Relaxed surfaces of La2TiO5 (Pnma)

Miller indices refer to the conventional cell with roughly a = 11.0 Å, b = 3.9 Å, c = 11.5 Å. A slab's termination, or an adsorbate's site, needn't be the most stable one. Unless it was free, the lattice is the bulk crystal's, which may come from another functional.

A (010) slab with OH added as an adsorbate (1 H, 16 La, 41 O and 8 Ti atoms, net moment 1 μB), relaxed in r2SCAN with the first 32 atoms held:
66
Lattice="11.0371 0 0 0 11.4347 0 0 0 21.5327" pbc="T T F"
O 2.47 0.39 6.503
O 7.988 5.327 6.503
O 2.759 8.522 6.473
O 8.277 8.63 6.473
O 8.437 1.448 6.62
O 2.918 4.269 6.62
La 1.206 2.504 6.662
La 6.725 3.213 6.662
La 1.598 6.337 6.668
La 7.117 10.815 6.668
O 5.654 1.203 6.751
O 0.136 4.514 6.751
Ti 7.477 7.038 6.946
O 5.735 7.219 6.907
O 0.216 9.933 6.907
Ti 1.958 10.114 6.946
Ti 8.987 1.447 8.399
Ti 3.469 4.271 8.399
O 0.157 6.875 8.448
La 4.349 8.232 8.432
La 9.867 8.92 8.432
O 5.676 10.277 8.448
La 4.105 0.758 8.461
O 10.7 2.009 8.481
O 2.503 2.612 8.542
O 8.022 3.105 8.542
O 5.181 3.708 8.481
La 9.623 4.959 8.461
O 3.022 6.143 8.465
O 8.54 11.009 8.465
O 8.177 7.031 8.67
O 2.658 10.121 8.67
O 5.342 1.138 10.443
O 8.379 1.352 10.43
O 2.869 4.399 10.366
O 10.929 4.572 10.547
La 1.452 6.48 10.536
O 3.047 8.33 10.491
O 8.546 8.815 10.485
La 6.959 10.676 10.545
O 2.49 0.439 10.6
La 1.178 2.499 10.635
La 6.634 3.206 10.604
O 8.052 5.275 10.564
Ti 7.59 7.143 10.629
O 5.873 7.677 10.551
O 0.374 9.425 10.57
Ti 2.087 10 10.657
O 5.316 4.323 12.103
Ti 3.566 4.418 12.089
Ti 8.947 1.328 12.183
O 10.64 1.783 12.222
O 5.436 10.195 12.217
La 4.073 0.65 12.343
La 9.535 5.132 12.342
O 10.968 6.889 12.295
O 8.182 7.149 12.405
La 4.337 8.206 12.367
La 9.87 8.916 12.366
O 2.666 9.987 12.423
O 3.029 6.113 12.533
O 8.745 10.984 12.524
O 2.815 2.797 12.558
O 8.298 3.104 12.706
O 6.701 1.587 12.828
H 6.691 2.174 13.593

A (010) slab with OH added as an adsorbate (1 H, 16 La, 41 O and 8 Ti atoms, net moment 1 μB), relaxed in r2SCAN with the first 32 atoms held:
66
Lattice="11.0371 0 0 0 11.4347 0 0 0 21.5327" pbc="T T F"
O 2.47 0.39 6.503
O 7.988 5.327 6.503
O 2.759 8.522 6.473
O 8.277 8.63 6.473
O 8.437 1.448 6.62
O 2.918 4.269 6.62
La 1.206 2.504 6.662
La 6.725 3.213 6.662
La 1.598 6.337 6.668
La 7.117 10.815 6.668
O 5.654 1.203 6.751
O 0.136 4.514 6.751
Ti 7.477 7.038 6.946
O 5.735 7.219 6.907
O 0.216 9.933 6.907
Ti 1.958 10.114 6.946
Ti 8.987 1.447 8.399
Ti 3.469 4.271 8.399
O 0.157 6.875 8.448
La 4.349 8.232 8.432
La 9.867 8.92 8.432
O 5.676 10.277 8.448
La 4.105 0.758 8.461
O 10.7 2.009 8.481
O 2.503 2.612 8.542
O 8.022 3.105 8.542
O 5.181 3.708 8.481
La 9.623 4.959 8.461
O 3.022 6.143 8.465
O 8.54 11.009 8.465
O 8.177 7.031 8.67
O 2.658 10.121 8.67
O 8.447 1.323 10.389
O 2.866 4.35 10.386
O 2.591 0.481 10.547
O 5.436 1.123 10.485
La 1.098 2.488 10.535
O 10.897 4.578 10.509
O 3.032 8.362 10.516
O 8.577 8.837 10.51
La 6.692 3.186 10.625
O 7.999 5.288 10.611
La 1.454 6.483 10.556
O 5.892 7.745 10.613
O 0.372 9.421 10.551
La 6.954 10.684 10.563
Ti 7.606 7.168 10.677
Ti 2.076 10.042 10.663
O 10.912 0.712 11.709
Ti 9.124 1.344 12.123
Ti 3.438 4.255 12.147
La 4.032 0.785 12.308
O 5.018 3.456 12.262
O 10.96 6.919 12.268
O 5.385 10.316 12.277
La 9.522 5.007 12.362
O 8.186 7.179 12.434
La 4.317 8.299 12.397
La 9.901 8.929 12.36
O 2.616 10.051 12.42
O 8.14 2.894 12.477
O 3.228 6.046 12.54
O 2.373 2.836 12.618
O 8.498 11.172 12.601
O 10.641 2.659 12.859
H 0.512 2.489 13.169

A (010) slab with OH added as an adsorbate (1 H, 16 La, 41 O and 8 Ti atoms, net moment 1 μB), relaxed in r2SCAN with the first 32 atoms held:
66
Lattice="11.0371 0 0 0 11.4347 0 0 0 21.5327" pbc="T T F"
O 2.47 0.39 6.503
O 7.988 5.327 6.503
O 2.759 8.522 6.473
O 8.277 8.63 6.473
O 8.437 1.448 6.62
O 2.918 4.269 6.62
La 1.206 2.504 6.662
La 6.725 3.213 6.662
La 1.598 6.337 6.668
La 7.117 10.815 6.668
O 5.654 1.203 6.751
O 0.136 4.514 6.751
Ti 7.477 7.038 6.946
O 5.735 7.219 6.907
O 0.216 9.933 6.907
Ti 1.958 10.114 6.946
Ti 8.987 1.447 8.399
Ti 3.469 4.271 8.399
O 0.157 6.875 8.448
La 4.349 8.232 8.432
La 9.867 8.92 8.432
O 5.676 10.277 8.448
La 4.105 0.758 8.461
O 10.7 2.009 8.481
O 2.503 2.612 8.542
O 8.022 3.105 8.542
O 5.181 3.708 8.481
La 9.623 4.959 8.461
O 3.022 6.143 8.465
O 8.54 11.009 8.465
O 8.177 7.031 8.67
O 2.658 10.121 8.67
O 2.836 4.414 10.346
O 8.375 1.364 10.358
O 10.946 4.598 10.494
La 1.42 6.501 10.507
O 3.082 8.304 10.478
O 8.558 8.815 10.523
O 2.428 0.419 10.607
O 5.334 1.146 10.574
La 1.188 2.526 10.617
La 6.59 3.241 10.554
O 8.087 5.212 10.555
O 0.41 9.326 10.599
Ti 2.081 9.954 10.639
La 6.985 10.644 10.586
Ti 7.7 7.139 10.656
O 5.976 7.677 10.665
O 5.268 4.443 12.035
Ti 8.954 1.449 12.108
Ti 3.527 4.445 12.077
O 10.551 2.255 12.231
La 9.497 4.773 12.328
O 5.426 10.203 12.279
La 3.948 0.581 12.373
O 10.872 6.773 12.401
O 8.452 7.017 12.396
La 4.34 8.197 12.389
O 2.669 9.954 12.406
O 2.826 2.791 12.522
O 2.909 6.129 12.504
O 8.644 11.129 12.494
O 7.908 2.855 12.585
La 9.894 9.031 12.654
O 10.324 9.225 14.778
H 10.421 9.43 15.707

A (010) slab (16 La, 40 O and 8 Ti atoms), relaxed in r2SCAN with the first 32 atoms held:
64
Lattice="11.0371 0 0 0 11.4347 0 0 0 21.5327" pbc="T T F"
O 2.47 0.39 6.503
O 7.988 5.327 6.503
O 2.759 8.522 6.473
O 8.277 8.63 6.473
O 8.437 1.448 6.62
O 2.918 4.269 6.62
La 1.206 2.504 6.662
La 6.725 3.213 6.662
La 1.598 6.337 6.668
La 7.117 10.815 6.668
O 5.654 1.203 6.751
O 0.136 4.514 6.751
Ti 7.477 7.038 6.946
O 5.735 7.219 6.907
O 0.216 9.933 6.907
Ti 1.958 10.114 6.946
Ti 8.987 1.447 8.399
Ti 3.469 4.271 8.399
O 0.157 6.875 8.448
La 4.349 8.232 8.432
La 9.867 8.92 8.432
O 5.676 10.277 8.448
La 4.105 0.758 8.461
O 10.7 2.009 8.481
O 2.503 2.612 8.542
O 8.022 3.105 8.542
O 5.181 3.708 8.481
La 9.623 4.959 8.461
O 3.022 6.143 8.465
O 8.54 11.009 8.465
O 8.177 7.031 8.67
O 2.658 10.121 8.67
O 8.379 1.314 10.363
O 2.861 4.405 10.363
O 3.016 8.33 10.49
O 8.534 8.823 10.49
O 2.496 0.426 10.568
O 5.361 1.157 10.585
La 1.17 2.515 10.6
La 6.687 3.204 10.6
O 10.88 4.56 10.585
O 8.016 5.291 10.567
La 1.414 6.477 10.571
Ti 7.568 7.164 10.633
O 5.857 7.728 10.552
O 0.338 9.425 10.552
Ti 2.05 9.988 10.634
La 6.932 10.676 10.571
Ti 9.077 1.322 12.087
O 10.819 1.508 12.127
O 5.302 4.223 12.122
Ti 3.559 4.398 12.087
O 10.901 6.92 12.283
O 5.383 10.232 12.283
La 3.921 0.619 12.365
La 9.439 5.097 12.364
O 8.119 7.166 12.413
La 4.313 8.221 12.37
La 9.831 8.93 12.371
O 2.601 9.986 12.413
O 3.046 6.109 12.53
O 8.567 11.045 12.529
O 2.762 2.805 12.559
O 8.275 2.913 12.559

A (010) slab (16 La, 40 O and 8 Ti atoms), relaxed in HSE06+D4 with the first 32 atoms held:
64
Lattice="11.0371 0 0 0 11.4347 0 0 0 21.5327" pbc="T T F"
O 2.47 0.39 6.503
O 7.988 5.327 6.503
O 2.759 8.522 6.473
O 8.277 8.63 6.473
O 8.437 1.448 6.62
O 2.918 4.269 6.62
La 1.206 2.504 6.662
La 6.725 3.213 6.662
La 1.598 6.337 6.668
La 7.117 10.815 6.668
O 5.654 1.203 6.751
O 0.136 4.514 6.751
Ti 7.477 7.038 6.946
O 5.735 7.219 6.907
O 0.216 9.933 6.907
Ti 1.958 10.114 6.946
Ti 8.987 1.447 8.399
Ti 3.469 4.271 8.399
O 0.157 6.875 8.448
La 4.349 8.232 8.432
La 9.867 8.92 8.432
O 5.676 10.277 8.448
La 4.105 0.758 8.461
O 10.7 2.009 8.481
O 2.503 2.612 8.542
O 8.022 3.105 8.542
O 5.181 3.708 8.481
La 9.623 4.959 8.461
O 3.022 6.143 8.465
O 8.54 11.009 8.465
O 8.177 7.031 8.67
O 2.658 10.121 8.67
O 8.365 1.313 10.331
O 2.846 4.405 10.331
O 2.492 0.424 10.535
O 8.011 5.293 10.535
La 1.417 6.459 10.537
O 5.842 7.687 10.518
O 2.985 8.328 10.455
O 8.504 8.824 10.455
O 0.323 9.465 10.518
La 6.936 10.693 10.537
O 5.36 1.163 10.55
La 1.177 2.518 10.571
La 6.695 3.199 10.571
O 10.878 4.554 10.55
Ti 7.553 7.157 10.595
Ti 2.035 9.995 10.595
Ti 9.086 1.321 12.039
Ti 3.568 4.397 12.039
O 10.815 1.488 12.055
O 5.296 4.229 12.055
O 10.894 6.927 12.216
O 5.375 10.225 12.216
La 3.919 0.607 12.303
La 9.438 5.111 12.303
La 4.295 8.228 12.303
La 9.813 8.924 12.303
O 8.124 7.161 12.356
O 2.605 9.991 12.356
O 2.783 2.805 12.504
O 8.301 2.912 12.504
O 3.059 6.097 12.48
O 8.578 11.055 12.48
